Relaxed structures: P63/mmc Cr2AlC(0001) on Fm-3m TaN(100)

16 cells of Cr2AlC(0001) on 11 of TaN(100), with [5-720] along [01-2]; the film is strained by −0.5% and −3.7% in the plane and +1.0% along its normal. The learned potential PET-MAD placed the film on the substrate, for up to three pairs of terminations. DFT then relaxed up to 6 Å on each side of the interface, with the rest of the substrate held and the rest of the film rigid, and the same atoms of each slab alone.

The interface (32 Al, 32 C, 64 Cr, 66 N and 66 Ta atoms), relaxed in r2SCAN+rVV10:
260
Lattice="3.1032 9.3095 0 -9.3095 6.2063 0 0 0 38.4" pbc="T T F"
N -3.381 3.003 6.826
N -0.277 3.003 6.826
N -6.484 6.106 6.826
N -3.381 6.106 6.826
N -0.277 6.106 6.826
N -6.484 9.209 6.826
N -3.381 9.209 6.826
N -0.277 9.209 6.826
N 2.826 9.209 6.826
N -6.484 12.312 6.826
N -3.381 12.312 6.826
Ta -1.831 1.448 7.187
Ta -4.934 4.551 7.187
Ta -1.831 4.551 7.187
Ta 1.272 4.551 7.187
Ta -8.037 7.654 7.187
Ta -4.934 7.654 7.187
Ta -1.831 7.654 7.187
Ta 1.272 7.654 7.187
Ta -4.934 10.757 7.187
Ta -1.831 10.757 7.187
Ta -4.934 13.86 7.187
Ta -3.341 3.025 9.112
Ta -0.238 3.025 9.112
Ta -6.444 6.128 9.112
Ta -3.341 6.128 9.112
Ta -0.238 6.128 9.112
Ta -6.444 9.231 9.112
Ta -3.341 9.231 9.112
Ta -0.238 9.231 9.112
Ta 2.865 9.231 9.112
Ta -6.444 12.334 9.112
Ta -3.341 12.334 9.112
N -1.789 1.476 9.363
N -4.892 4.58 9.363
N -1.789 4.58 9.363
N 1.314 4.58 9.363
N -7.995 7.683 9.363
N -4.892 7.683 9.363
N -1.789 7.683 9.363
N 1.314 7.683 9.363
N -4.892 10.786 9.363
N -1.789 10.786 9.363
N -4.892 13.889 9.363
N -3.404 3.011 11.367
N -0.301 3.011 11.367
N -6.507 6.114 11.367
N -3.404 6.114 11.367
N -0.301 6.114 11.367
N -6.507 9.217 11.367
N -3.404 9.217 11.367
N -0.301 9.217 11.367
N 2.802 9.217 11.367
N -6.507 12.32 11.367
N -3.404 12.32 11.367
Ta -1.844 1.462 11.578
Ta -4.947 4.565 11.578
Ta -1.844 4.565 11.578
Ta 1.259 4.565 11.578
Ta -8.05 7.668 11.578
Ta -4.947 7.668 11.578
Ta -1.844 7.668 11.578
Ta 1.259 7.668 11.578
Ta -4.947 10.771 11.578
Ta -1.844 10.771 11.578
Ta -4.947 13.874 11.578
Ta -0.213 2.834 13.602
Ta -3.603 3.121 13.601
Ta -6.56 5.959 13.623
Ta -0.415 6.226 13.622
N -1.697 8.035 13.649
Ta -0.033 9.267 13.587
Ta -6.514 12.065 13.604
N -2.007 1.78 13.712
N -1.834 4.491 13.652
N 1.053 4.549 13.691
N -4.734 4.919 13.739
Ta -3.233 6.303 13.654
N -5.081 7.538 13.694
N 1.371 7.524 13.675
N -7.83 7.691 13.676
Ta -3.494 9.183 13.676
Ta -6.412 9.297 13.655
Ta 2.823 9.264 13.697
N -1.841 10.673 13.696
N -4.668 10.982 13.694
Ta -3.267 12.474 13.721
N -5.138 13.742 13.656
Ta -1.716 1.352 15.786
N -3.34 3.035 15.843
N -0.308 3.03 15.821
Ta -5.005 4.497 15.826
Ta 1.379 4.474 15.804
Ta -1.878 4.693 15.77
Ta -8.157 7.602 15.8
Ta -1.835 7.612 15.758
Ta 1.21 7.735 15.801
Ta -4.882 7.774 15.792
Ta -5.035 10.685 15.784
Ta -1.855 10.917 15.804
N -6.505 12.325 15.819
Ta -4.854 13.883 15.787
N -0.23 6.086 15.851
N -6.46 6.157 15.898
N -0.323 9.269 15.854
N -3.475 6.127 15.966
N -6.538 9.094 15.964
N 2.849 9.096 16.006
N -3.306 9.274 15.975
N -3.48 12.263 15.987
N -1.826 4.48 17.826
N -1.806 7.586 17.849
N -1.86 1.427 17.857
N 1.267 4.552 17.866
N 1.25 7.625 17.865
N -8.046 7.671 17.878
N -4.982 10.841 17.887
N -4.928 13.923 17.875
N -4.939 4.555 18.105
N -4.954 7.663 18.106
N -1.809 10.782 18.11
Ta -3.33 6.137 18.322
Ta -3.332 2.966 18.368
Ta -6.531 6.151 18.357
Ta -0.321 9.082 18.416
Ta -3.381 9.219 18.361
Ta -6.455 9.312 18.425
Ta -3.471 12.314 18.358
Ta -0.292 2.951 18.509
Ta -0.318 5.987 18.453
Ta 2.817 9.251 18.515
Ta -6.473 12.424 18.458
Cr -5.001 4.559 20.281
Cr -4.837 7.322 20.34
Cr -2.047 11.102 20.34
Cr -2.43 5.705 20.642
Cr -2.251 8.438 20.595
Cr -4.639 9.984 20.592
Cr -2.601 2.983 20.697
Cr -7.364 6.12 20.695
Cr 0.049 6.87 20.725
Cr -7.166 8.863 20.73
Cr 0.291 9.554 20.72
Cr -6.888 11.537 20.74
Cr -4.445 12.684 20.669
Cr -0.294 1.446 20.798
Cr -0.139 4.17 20.78
Cr 2.644 8.028 20.786
C -4.098 5.861 21.539
C -4.279 3.123 21.567
C -6.562 4.68 21.641
C -3.88 8.575 21.626
C -3.646 11.277 21.632
C -6.389 7.396 21.69
C -1.349 9.724 21.687
C -1.923 1.574 21.799
C -1.747 4.305 21.792
C 0.787 5.473 21.83
C -1.56 7.008 21.752
C 1 8.165 21.812
C -6.21 10.088 21.821
C 0.566 2.757 21.886
C -8.922 6.228 21.889
C -6.01 12.801 21.87
Cr -3.43 4.437 22.743
Cr -5.631 5.965 22.734
Cr -3.211 7.138 22.741
Cr -2.728 12.57 22.723
Cr -5.443 8.651 22.806
Cr -2.956 9.869 22.751
Cr -0.489 11.042 22.799
Cr -1.056 2.89 22.92
Cr -0.855 5.618 22.894
Cr 1.688 6.749 22.923
Cr -7.966 7.519 22.899
Cr -0.647 8.322 22.862
Cr 1.87 9.47 22.926
Cr -7.802 10.249 22.92
Cr -5.239 11.374 22.861
Cr -5.041 14.098 22.886
Al -2.663 3.026 24.932
Al -4.96 4.55 24.909
Al -2.467 5.726 24.915
Al -7.237 6.098 24.942
Al -4.754 7.247 24.922
Al -2.258 8.433 24.91
Al 0.263 9.625 24.947
Al -4.543 9.956 24.931
Al -2.052 11.153 24.912
Al -4.328 12.678 24.936
Al -0.284 1.465 24.966
Al -0.106 4.187 24.966
Al 0.085 6.904 24.961
Al 2.637 8.053 24.968
Al -7.055 8.821 24.956
Al -6.864 11.541 24.966
Cr -1.023 2.873 27.032
Cr -3.35 4.425 27.032
Cr -0.829 5.589 27.032
Cr -5.678 5.977 27.032
Cr 1.692 6.753 27.032
Cr -3.157 7.14 27.032
Cr -8.005 7.528 27.032
Cr -0.635 8.304 27.032
Cr -5.484 8.692 27.032
Cr 1.886 9.468 27.032
Cr -2.963 9.856 27.032
Cr -7.811 10.243 27.032
Cr -0.441 11.019 27.032
Cr -5.29 11.407 27.032
Cr -2.769 12.571 27.032
Cr -5.096 14.123 27.032
C -1.937 1.579 28.134
C 0.584 2.743 28.134
C -4.264 3.131 28.134
C -1.743 4.294 28.134
C -6.592 4.682 28.134
C 0.778 5.458 28.134
C -4.071 5.846 28.134
C -8.919 6.234 28.134
C -1.549 7.01 28.134
C -6.398 7.398 28.134
C 0.972 8.173 28.134
C -3.877 8.561 28.134
C -1.355 9.725 28.134
C -6.204 10.113 28.134
C -3.683 11.277 28.134
C -6.01 12.828 28.134
Cr -0.329 1.448 29.214
Cr -2.657 3 29.214
Cr -0.135 4.163 29.214
Cr -4.984 4.551 29.214
Cr -2.463 5.715 29.214
Cr -7.311 6.103 29.214
Cr 0.058 6.879 29.214
Cr -4.79 7.267 29.214
Cr 2.58 8.042 29.214
Cr -2.269 8.43 29.214
Cr -7.117 8.818 29.214
Cr 0.253 9.594 29.214
Cr -4.596 9.982 29.214
Cr -2.075 11.146 29.214
Cr -6.924 11.533 29.214
Cr -4.402 12.697 29.214
Al -1.043 2.867 31.395
Al -3.37 4.419 31.395
Al -0.849 5.582 31.395
Al -5.697 5.97 31.395
Al 1.672 6.746 31.395
Al -3.176 7.134 31.395
Al -8.025 7.522 31.395
Al -0.655 8.298 31.395
Al -5.504 8.685 31.395
Al 1.866 9.461 31.395
Al -2.982 9.849 31.395
Al -7.831 10.237 31.395
Al -0.461 11.013 31.395
Al -5.31 11.401 31.395
Al -2.788 12.565 31.395
Al -5.116 14.116 31.395

The slab of Fm-3m TaN(100) alone (66 N and 66 Ta atoms), relaxed in r2SCAN+rVV10:
132
Lattice="3.1032 9.3095 0 -9.3095 6.2063 0 0 0 25.6" pbc="T T F"
N -3.381 3.003 7.026
N -0.277 3.003 7.026
N -6.484 6.106 7.026
N -3.381 6.106 7.026
N -0.277 6.106 7.026
N -6.484 9.209 7.026
N -3.381 9.209 7.026
N -0.277 9.209 7.026
N 2.826 9.209 7.026
N -6.484 12.312 7.026
N -3.381 12.312 7.026
Ta -1.831 1.448 7.387
Ta -4.934 4.551 7.387
Ta -1.831 4.551 7.387
Ta 1.272 4.551 7.387
Ta -8.037 7.654 7.387
Ta -4.934 7.654 7.387
Ta -1.831 7.654 7.387
Ta 1.272 7.654 7.387
Ta -4.934 10.757 7.387
Ta -1.831 10.757 7.387
Ta -4.934 13.86 7.387
Ta -3.341 3.025 9.312
Ta -0.238 3.025 9.312
Ta -6.444 6.128 9.312
Ta -3.341 6.128 9.312
Ta -0.238 6.128 9.312
Ta -6.444 9.231 9.312
Ta -3.341 9.231 9.312
Ta -0.238 9.231 9.312
Ta 2.865 9.231 9.312
Ta -6.444 12.334 9.312
Ta -3.341 12.334 9.312
N -1.789 1.476 9.564
N -4.892 4.58 9.564
N -1.789 4.58 9.564
N 1.314 4.58 9.564
N -7.995 7.683 9.564
N -4.892 7.683 9.564
N -1.789 7.683 9.564
N 1.314 7.683 9.564
N -4.892 10.786 9.564
N -1.789 10.786 9.564
N -4.892 13.889 9.564
N -3.404 3.011 11.567
N -0.301 3.011 11.567
N -6.507 6.114 11.567
N -3.404 6.114 11.567
N -0.301 6.114 11.567
N -6.507 9.217 11.567
N -3.404 9.217 11.567
N -0.301 9.217 11.567
N 2.802 9.217 11.567
N -6.507 12.32 11.567
N -3.404 12.32 11.567
Ta -1.844 1.462 11.778
Ta -4.947 4.565 11.778
Ta -1.844 4.565 11.778
Ta 1.259 4.565 11.778
Ta -8.05 7.668 11.778
Ta -4.947 7.668 11.778
Ta -1.844 7.668 11.778
Ta 1.259 7.668 11.778
Ta -4.947 10.771 11.778
Ta -1.844 10.771 11.778
Ta -4.947 13.874 11.778
Ta 0.016 0.125 13.743
Ta -3.087 3.227 13.743
Ta 0.023 3.223 13.743
Ta -6.185 6.328 13.743
Ta -3.082 6.329 13.744
Ta 0.015 6.331 13.743
Ta -6.188 9.432 13.743
Ta -3.085 9.432 13.743
Ta 0.023 9.432 13.744
Ta -6.184 12.532 13.743
Ta -3.084 12.535 13.744
N -1.544 1.672 14.044
N -4.644 4.774 14.045
N -1.54 4.77 14.044
N 1.559 4.775 14.043
N -7.745 7.873 14.044
N -4.645 7.876 14.045
N -1.542 7.879 14.045
N 1.564 7.873 14.044
N -4.643 10.978 14.044
N -1.541 10.978 14.044
N -4.647 14.084 14.044
N -0.074 0.058 16.017
N -3.177 3.164 16.018
N -0.075 3.161 16.014
N -6.281 6.267 16.02
N -3.176 6.268 16.017
N -0.074 6.266 16.018
N -6.282 9.366 16.015
N -3.177 9.371 16.02
N -0.074 9.37 16.015
N -6.281 12.471 16.017
N -3.178 12.471 16.016
Ta -1.62 1.617 16.244
Ta -4.725 4.724 16.244
Ta -1.619 4.725 16.242
Ta 1.483 4.718 16.243
Ta -7.83 7.825 16.244
Ta -4.721 7.829 16.245
Ta -1.62 7.828 16.244
Ta 1.483 7.827 16.243
Ta -4.727 10.928 16.244
Ta -1.619 10.932 16.244
Ta -4.722 14.03 16.244
Ta -3.024 3.278 18.171
Ta 0.082 3.289 18.168
Ta -9.229 6.395 18.17
Ta -6.12 6.387 18.172
Ta -3.02 6.386 18.17
Ta 0.08 6.389 18.17
Ta -6.125 9.499 18.169
Ta -3.02 9.482 18.172
Ta 0.083 9.489 18.169
Ta -6.121 12.601 18.169
Ta -3.022 12.598 18.169
N -1.486 1.721 18.562
N -4.587 4.824 18.563
N -1.486 4.824 18.56
N -7.69 7.931 18.558
N -4.588 7.93 18.563
N -1.484 7.926 18.566
N 1.619 7.929 18.56
N -7.692 11.035 18.559
N -4.586 11.033 18.558
N -1.486 11.03 18.56
N -4.588 14.14 18.562

The strained slab of P63/mmc Cr2AlC(0001) alone (32 Al, 32 C and 64 Cr atoms), relaxed in r2SCAN+rVV10:
128
Lattice="3.1032 9.3095 0 -9.3095 6.2063 0 0 0 24" pbc="T T F"
Cr -0.261 1.479 6.677
Cr -2.588 3.03 6.677
Cr -0.066 4.194 6.677
Cr -4.915 4.582 6.677
Cr -2.394 5.745 6.677
Cr -7.243 6.133 6.677
Cr 0.127 6.909 6.677
Cr -4.721 7.297 6.677
Cr 2.649 8.073 6.677
Cr -2.2 8.461 6.677
Cr -7.049 8.849 6.677
Cr 0.321 9.624 6.677
Cr -4.527 10.012 6.677
Cr -2.006 11.176 6.677
Cr -6.855 11.564 6.677
Cr -4.333 12.727 6.677
C -1.869 1.61 7.712
C 0.652 2.773 7.712
C -4.197 3.161 7.712
C -1.676 4.325 7.712
C -6.524 4.713 7.712
C 0.846 5.489 7.712
C -4.003 5.876 7.712
C -8.852 6.264 7.712
C -1.482 7.04 7.712
C -6.33 7.428 7.712
C 1.04 8.204 7.712
C -3.809 8.592 7.712
C -1.288 9.755 7.712
C -6.136 10.143 7.712
C -3.615 11.307 7.712
C -5.942 12.858 7.712
Cr -0.964 2.905 8.822
Cr -3.291 4.456 8.822
Cr -0.77 5.62 8.822
Cr -5.619 6.008 8.822
Cr 1.751 6.784 8.822
Cr -3.097 7.172 8.822
Cr -7.946 7.559 8.822
Cr -0.576 8.335 8.822
Cr -5.425 8.723 8.822
Cr 1.945 9.499 8.822
Cr -2.903 9.887 8.822
Cr -7.752 10.275 8.822
Cr -0.382 11.051 8.822
Cr -5.231 11.438 8.822
Cr -2.709 12.602 8.822
Cr -5.037 14.154 8.822
Al -0.227 1.484 10.918
Al -2.555 3.035 10.918
Al -0.033 4.199 10.918
Al -4.882 4.587 10.918
Al -2.361 5.75 10.918
Al -7.209 6.138 10.918
Al 0.161 6.914 10.918
Al -4.688 7.302 10.918
Al 2.682 8.078 10.918
Al -2.167 8.466 10.918
Al -7.016 8.854 10.918
Al 0.354 9.629 10.918
Al -4.494 10.017 10.918
Al -1.973 11.181 10.918
Al -6.822 11.569 10.918
Al -4.3 12.732 10.918
Cr -0.958 2.903 13.01
Cr -3.285 4.455 13.01
Cr -0.764 5.619 13.01
Cr -5.613 6.007 13.01
Cr 1.757 6.782 13.01
Cr -3.091 7.17 13.01
Cr -7.94 7.558 13.01
Cr -0.57 8.334 13.01
Cr -5.419 8.722 13.01
Cr 1.951 9.498 13.01
Cr -2.897 9.886 13.01
Cr -7.746 10.273 13.01
Cr -0.376 11.049 13.01
Cr -5.225 11.437 13.01
Cr -2.703 12.601 13.01
Cr -5.031 14.152 13.01
C -1.872 1.609 14.112
C 0.649 2.773 14.112
C -4.199 3.161 14.112
C -1.678 4.324 14.112
C -6.527 4.712 14.112
C 0.843 5.488 14.112
C -4.005 5.876 14.112
C -8.854 6.264 14.112
C -1.484 7.04 14.112
C -6.333 7.428 14.112
C 1.037 8.203 14.112
C -3.811 8.591 14.112
C -1.29 9.755 14.112
C -6.139 10.143 14.112
C -3.617 11.306 14.112
C -5.945 12.858 14.112
Cr -0.264 1.478 15.191
Cr -2.591 3.03 15.191
Cr -0.07 4.193 15.191
Cr -4.919 4.581 15.191
Cr -2.398 5.745 15.191
Cr -7.246 6.133 15.191
Cr 0.124 6.909 15.191
Cr -4.725 7.296 15.191
Cr 2.645 8.072 15.191
Cr -2.204 8.46 15.191
Cr -7.052 8.848 15.191
Cr 0.318 9.624 15.191
Cr -4.531 10.012 15.191
Cr -2.01 11.175 15.191
Cr -6.858 11.563 15.191
Cr -4.337 12.727 15.191
Al -0.978 2.897 17.373
Al -3.305 4.449 17.373
Al -0.784 5.612 17.373
Al -5.632 6 17.373
Al 1.738 6.776 17.373
Al -3.111 7.164 17.373
Al -7.96 7.552 17.373
Al -0.59 8.328 17.373
Al -5.438 8.715 17.373
Al 1.932 9.491 17.373
Al -2.917 9.879 17.373
Al -7.766 10.267 17.373
Al -0.396 11.043 17.373
Al -5.244 11.431 17.373
Al -2.723 12.594 17.373
Al -5.051 14.146 17.373

The interface (32 Al, 32 C, 64 Cr, 66 N and 66 Ta atoms), relaxed in r2SCAN+rVV10:
260
Lattice="3.1032 9.3095 0 -9.3095 6.2063 0 0 0 38.4" pbc="T T F"
N -3.381 3.003 6.834
N -0.277 3.003 6.834
N -6.484 6.106 6.834
N -3.381 6.106 6.834
N -0.277 6.106 6.834
N -6.484 9.209 6.834
N -3.381 9.209 6.834
N -0.277 9.209 6.834
N 2.826 9.209 6.834
N -6.484 12.312 6.834
N -3.381 12.312 6.834
Ta -1.831 1.448 7.195
Ta -4.934 4.551 7.195
Ta -1.831 4.551 7.195
Ta 1.272 4.551 7.195
Ta -8.037 7.654 7.195
Ta -4.934 7.654 7.195
Ta -1.831 7.654 7.195
Ta 1.272 7.654 7.195
Ta -4.934 10.757 7.195
Ta -1.831 10.757 7.195
Ta -4.934 13.86 7.195
Ta -3.341 3.025 9.12
Ta -0.238 3.025 9.12
Ta -6.444 6.128 9.12
Ta -3.341 6.128 9.12
Ta -0.238 6.128 9.12
Ta -6.444 9.231 9.12
Ta -3.341 9.231 9.12
Ta -0.238 9.231 9.12
Ta 2.865 9.231 9.12
Ta -6.444 12.334 9.12
Ta -3.341 12.334 9.12
N -1.789 1.476 9.372
N -4.892 4.58 9.372
N -1.789 4.58 9.372
N 1.314 4.58 9.372
N -7.995 7.683 9.372
N -4.892 7.683 9.372
N -1.789 7.683 9.372
N 1.314 7.683 9.372
N -4.892 10.786 9.372
N -1.789 10.786 9.372
N -4.892 13.889 9.372
N -3.404 3.011 11.375
N -0.301 3.011 11.375
N -6.507 6.114 11.375
N -3.404 6.114 11.375
N -0.301 6.114 11.375
N -6.507 9.217 11.375
N -3.404 9.217 11.375
N -0.301 9.217 11.375
N 2.802 9.217 11.375
N -6.507 12.32 11.375
N -3.404 12.32 11.375
Ta -1.844 1.462 11.586
Ta -4.947 4.565 11.586
Ta -1.844 4.565 11.586
Ta 1.259 4.565 11.586
Ta -8.05 7.668 11.586
Ta -4.947 7.668 11.586
Ta -1.844 7.668 11.586
Ta 1.259 7.668 11.586
Ta -4.947 10.771 11.586
Ta -1.844 10.771 11.586
Ta -4.947 13.874 11.586
Ta -0.235 2.857 13.611
Ta -3.512 3.078 13.628
Ta -6.503 5.971 13.645
Ta -0.381 6.22 13.631
Ta -3.135 6.25 13.59
Ta -0.128 9.248 13.568
Ta 2.834 9.353 13.608
Ta -6.539 12.148 13.626
N -1.798 4.46 13.713
N 1.099 4.538 13.716
N -4.676 4.873 13.703
N -4.966 7.547 13.671
Ta -6.415 9.293 13.682
Ta -3.549 9.274 13.652
N -1.875 10.708 13.687
N -4.707 11.086 13.688
Ta -3.248 12.502 13.67
N -5.098 13.815 13.684
N -1.923 1.584 13.848
N 1.359 7.647 13.776
N -7.835 7.672 13.76
N -1.806 7.982 13.77
N -0.314 3.137 15.844
Ta -4.988 4.512 15.797
N -0.134 6.033 15.816
Ta -4.906 7.775 15.787
N 2.865 9.111 15.835
N -0.335 9.332 15.841
Ta -5.01 10.705 15.781
Ta -1.833 10.935 15.834
N -6.495 12.358 15.849
Ta -4.829 13.855 15.814
N -3.32 3.064 15.876
Ta 1.437 4.495 15.857
Ta -1.848 4.725 15.894
N -6.486 6.155 15.876
N -3.42 6.179 15.873
Ta -1.733 7.604 15.932
Ta -8.174 7.679 15.936
N -3.328 9.249 15.908
Ta -1.709 1.412 16.038
Ta 1.155 7.747 16.011
N -6.508 9.102 16.017
N -3.455 12.278 15.976
N -4.97 4.614 17.898
N -1.917 4.629 17.947
N 1.313 4.559 17.926
N -4.943 7.676 17.914
N -4.924 10.75 17.901
N -1.818 10.849 17.925
N -4.924 13.822 17.919
Ta -0.333 6.261 18.047
N -7.981 7.609 18.024
N -1.929 7.739 17.984
N -1.974 1.627 18.104
Ta -0.285 2.878 18.096
N 1.375 7.555 18.07
Ta -0.236 9.312 18.144
Ta 2.771 9.186 18.196
Ta -6.444 9.225 18.444
Ta -6.467 6.122 18.456
Ta -3.447 6.19 18.528
Ta -3.426 9.222 18.498
Ta -6.42 12.239 18.495
Ta -3.392 12.301 18.486
Ta -3.459 3.164 18.558
Al -7.365 8.009 20.811
Al -7.183 10.716 20.835
Al -0.648 0.619 20.884
Al -0.483 3.321 20.881
Al -5.328 3.742 20.898
Al -2.83 4.869 20.902
Al -7.599 5.334 20.853
Al -0.318 6.062 20.88
Al -5.148 6.449 20.916
Al 2.289 7.226 20.905
Al -2.656 7.623 20.857
Al -0.132 8.787 20.9
Al -4.955 9.19 20.909
Al -2.455 10.36 20.854
Al -4.757 11.946 20.899
Al -3.017 2.184 20.993
Cr -1.401 2.057 22.965
Cr -3.735 3.623 23.021
Cr -1.216 4.773 22.953
Cr -6.035 5.172 22.996
Cr 1.313 5.942 22.962
Cr -3.532 6.331 23.008
Cr -8.376 6.739 22.953
Cr -1.029 7.494 22.954
Cr -5.838 7.883 22.98
Cr 1.505 8.656 22.956
Cr -3.338 9.049 23.002
Cr -8.183 9.446 22.956
Cr -0.835 10.211 22.982
Cr -5.649 10.613 22.964
Cr -3.138 11.768 22.997
Cr -5.458 13.336 22.971
C 0.219 1.94 24.047
C 0.406 4.648 24.044
C 0.596 7.361 24.042
C -6.571 9.314 24.047
C -6.378 12.031 24.049
C -6.186 14.747 24.047
C -2.113 3.48 24.066
C -4.441 5.043 24.099
C -1.917 6.196 24.061
C -6.767 6.598 24.058
C -4.246 7.756 24.084
C -1.728 8.912 24.069
C 0.79 10.074 24.055
C -4.054 10.475 24.074
C -1.535 11.631 24.088
C -3.857 13.192 24.073
Cr -0.696 0.642 25.143
Cr -0.499 3.353 25.143
Cr -0.306 6.066 25.141
Cr 2.212 7.24 25.14
Cr -7.481 8.018 25.143
Cr -0.113 8.777 25.148
Cr -7.287 10.731 25.142
Cr -3.017 2.183 25.161
Cr -5.355 3.744 25.176
Cr -2.818 4.905 25.166
Cr -7.681 5.307 25.151
Cr -5.159 6.466 25.17
Cr -2.63 7.618 25.162
Cr -4.967 9.183 25.159
Cr -2.442 10.335 25.166
Cr -4.774 11.898 25.154
Al -1.427 2.062 27.245
Al -3.754 3.614 27.245
Al -1.233 4.777 27.245
Al -6.081 5.165 27.245
Al 1.289 5.941 27.245
Al -3.56 6.329 27.245
Al -8.409 6.717 27.245
Al -1.039 7.493 27.245
Al -5.888 7.881 27.245
Al 1.482 8.656 27.245
Al -3.366 9.044 27.245
Al -8.215 9.432 27.245
Al -0.845 10.208 27.245
Al -5.693 10.596 27.245
Al -3.172 11.76 27.245
Al -5.5 13.311 27.245
Cr -0.703 0.644 29.349
Cr -3.03 2.196 29.349
Cr -0.509 3.36 29.349
Cr -5.358 3.747 29.349
Cr -2.836 4.911 29.349
Cr -7.685 5.299 29.349
Cr -0.315 6.075 29.349
Cr -5.164 6.463 29.349
Cr 2.206 7.239 29.349
Cr -2.642 7.626 29.349
Cr -7.491 8.014 29.349
Cr -0.121 8.79 29.349
Cr -4.97 9.178 29.349
Cr -2.449 10.342 29.349
Cr -7.297 10.73 29.349
Cr -4.776 11.893 29.349
C 0.209 1.938 30.471
C -2.119 3.489 30.471
C 0.403 4.653 30.471
C -4.446 5.041 30.471
C -1.925 6.205 30.471
C -6.773 6.593 30.471
C 0.596 7.368 30.471
C -4.252 7.756 30.471
C -1.731 8.92 30.471
C -6.58 9.308 30.471
C 0.79 10.084 30.471
C -4.058 10.472 30.471
C -1.537 11.635 30.471
C -6.386 12.023 30.471
C -3.864 13.187 30.471
C -6.192 14.738 30.471
Cr -1.398 2.068 31.524
Cr -3.725 3.619 31.524
Cr -1.204 4.783 31.524
Cr -6.052 5.171 31.524
Cr 1.317 5.947 31.524
Cr -3.531 6.335 31.524
Cr -8.38 6.722 31.524
Cr -1.01 7.498 31.524
Cr -5.859 7.886 31.524
Cr 1.511 8.662 31.524
Cr -3.337 9.05 31.524
Cr -8.186 9.438 31.524
Cr -0.816 10.213 31.524
Cr -5.665 10.601 31.524
Cr -3.143 11.765 31.524
Cr -5.471 13.317 31.524

The strained slab of P63/mmc Cr2AlC(0001) alone (32 Al, 32 C and 64 Cr atoms), relaxed in r2SCAN+rVV10:
128
Lattice="3.1032 9.3095 0 -9.3095 6.2063 0 0 0 24" pbc="T T F"
Al -0.639 0.665 6.719
Al -2.966 2.216 6.719
Al -0.445 3.38 6.719
Al -5.294 3.768 6.719
Al -2.772 4.932 6.719
Al -7.621 5.32 6.719
Al -0.251 6.095 6.719
Al -5.1 6.483 6.719
Al 2.27 7.259 6.719
Al -2.578 7.647 6.719
Al -7.427 8.035 6.719
Al -0.057 8.811 6.719
Al -4.906 9.198 6.719
Al -2.384 10.362 6.719
Al -7.233 10.75 6.719
Al -4.712 11.914 6.719
Cr -1.354 2.086 8.82
Cr -3.682 3.638 8.82
Cr -1.16 4.801 8.82
Cr -6.009 5.189 8.82
Cr 1.361 5.965 8.82
Cr -3.488 6.353 8.82
Cr -8.336 6.741 8.82
Cr -0.966 7.516 8.82
Cr -5.815 7.904 8.82
Cr 1.555 8.68 8.82
Cr -3.294 9.068 8.82
Cr -8.142 9.456 8.82
Cr -0.772 10.232 8.82
Cr -5.621 10.62 8.82
Cr -3.1 11.783 8.82
Cr -5.427 13.335 8.82
C 0.256 1.955 9.914
C -2.071 3.507 9.914
C 0.45 4.67 9.914
C -4.398 5.058 9.914
C -1.877 6.222 9.914
C -6.726 6.61 9.914
C 0.644 7.386 9.914
C -4.204 7.774 9.914
C -1.683 8.937 9.914
C -6.532 9.325 9.914
C 0.838 10.101 9.914
C -4.011 10.489 9.914
C -1.489 11.653 9.914
C -6.338 12.04 9.914
C -3.817 13.204 9.914
C -6.144 14.756 9.914
Cr -0.654 0.661 11.005
Cr -2.981 2.212 11.005
Cr -0.46 3.376 11.005
Cr -5.309 3.764 11.005
Cr -2.787 4.928 11.005
Cr -7.636 5.315 11.005
Cr -0.266 6.091 11.005
Cr -5.115 6.479 11.005
Cr 2.255 7.255 11.005
Cr -2.594 7.643 11.005
Cr -7.442 8.031 11.005
Cr -0.072 8.806 11.005
Cr -4.921 9.194 11.005
Cr -2.4 10.358 11.005
Cr -7.248 10.746 11.005
Cr -4.727 11.91 11.005
Al -1.383 2.08 13.097
Al -3.711 3.632 13.097
Al -1.189 4.795 13.097
Al -6.038 5.183 13.097
Al 1.332 5.959 13.097
Al -3.517 6.347 13.097
Al -8.365 6.735 13.097
Al -0.995 7.511 13.097
Al -5.844 7.899 13.097
Al 1.526 8.674 13.097
Al -3.323 9.062 13.097
Al -8.171 9.45 13.097
Al -0.801 10.226 13.097
Al -5.65 10.614 13.097
Al -3.129 11.777 13.097
Al -5.456 13.329 13.097
Cr -0.66 0.662 15.201
Cr -2.987 2.214 15.201
Cr -0.466 3.377 15.201
Cr -5.314 3.765 15.201
Cr -2.793 4.929 15.201
Cr -7.642 5.317 15.201
Cr -0.272 6.093 15.201
Cr -5.12 6.481 15.201
Cr 2.25 7.256 15.201
Cr -2.599 7.644 15.201
Cr -7.448 8.032 15.201
Cr -0.078 8.808 15.201
Cr -4.926 9.196 15.201
Cr -2.405 10.36 15.201
Cr -7.254 10.747 15.201
Cr -4.732 11.911 15.201
C 0.252 1.956 16.323
C -2.075 3.507 16.323
C 0.446 4.671 16.323
C -4.403 5.059 16.323
C -1.881 6.223 16.323
C -6.73 6.61 16.323
C 0.64 7.386 16.323
C -4.209 7.774 16.323
C -1.687 8.938 16.323
C -6.536 9.326 16.323
C 0.834 10.101 16.323
C -4.015 10.489 16.323
C -1.494 11.653 16.323
C -6.342 12.041 16.323
C -3.821 13.205 16.323
C -6.148 14.756 16.323
Cr -1.354 2.085 17.376
Cr -3.682 3.637 17.376
Cr -1.16 4.801 17.376
Cr -6.009 5.189 17.376
Cr 1.361 5.964 17.376
Cr -3.488 6.352 17.376
Cr -8.336 6.74 17.376
Cr -0.966 7.516 17.376
Cr -5.815 7.904 17.376
Cr 1.555 8.68 17.376
Cr -3.294 9.068 17.376
Cr -8.142 9.455 17.376
Cr -0.772 10.231 17.376
Cr -5.621 10.619 17.376
Cr -3.1 11.783 17.376
Cr -5.427 13.334 17.376
